Crystal record: Sr2LiAgIn4Si2 (Amm2)

Sr2LiAgIn4Si2 was modelled from SrAgIn2Sn (I4mm; itself a constructed crystal) by making a 1 + 1 superlattice of Ag and Li (110) planes, then replacing Sn by Si.

Method
Structure relaxed by r2SCAN in our DFT code. Relaxed separately: the hybrid HSE06 (our DFT code), PBEsol (our DFT code) and the machine-learned potential PET-OMat-S.

Computing times, on virtual CPUs of a shared AMD EPYC server
Method | k-points | One run
r2SCAN (our DFT code) | 5×6×6 | 1.9 min on 1 CPU
PBEsol (our DFT code) | 5×6×6 | 75 s on 1 CPU
TM (VASP) | 5×6×6 | not given
r2SCAN+SOC (our DFT code) | 5×6×6 | 1.8 min on 2 CPUs
HSE06 (our DFT code) | 5×6×6 | 71 s on 6 CPUs
HSE03 (our DFT code) | 5×6×6 | 64 s on 6 CPUs
PET-OMat-S | n/a | under 1 s on 1 CPU
One run is the wall time to compute the 10-atom cell from scratch, at fixed geometry with those k-points, plus any analysis of its bands, orbitals and charges, which differs between methods.

HSE06 tends to make a metal's bands too wide and its moments too large, so a GGA is often nearer to measurement. The density of states is a broadened average over interpolated bands, and can be 20% or more from the value at the Fermi level itself.

Structure
The crystal is orthorhombic (Amm2). Its primitive cell in POSCAR format:
Sr2LiAgIn4Si2
1.0
0 0 -6.3414
2.9518 -5.6053 0
-6.7806 0.0091 0
Sr Li Ag In Si
2 1 1 4 2
Direct
0 0.9939 0.9878
0.5 0.492 0.9839
0 0.6044 0.2087
0.5 0.1009 0.2017
0.7533 0.9936 0.4915
0.2467 0.4979 0.4915
0.7533 0.4979 0.4915
0.2467 0.9936 0.4915
0 0.3934 0.7867
0.5 0.8923 0.7845

Stability
At 0 K, PET-OMat-S finds no imaginary vibration in a supercell of 80 atoms.

Properties
Formation energy (eV/atom): r2SCAN gives −0.370, HSE06 gives −0.325, PBEsol gives −0.335, PET-OMat-S gives −0.300
Volume per atom (Å³): r2SCAN gives 24.09, HSE06 gives 24.22, PBEsol gives 23.32, PET-OMat-S gives 24.62
Bulk modulus (GPa): PET-OMat-S gives 42
Density of states at E_F (states/eV per atom): r2SCAN gives 0.20, HSE06 gives 0.17, PBEsol gives 0.24

It has no band gap in r2SCAN. It has none in HSE06 or HSE03 either.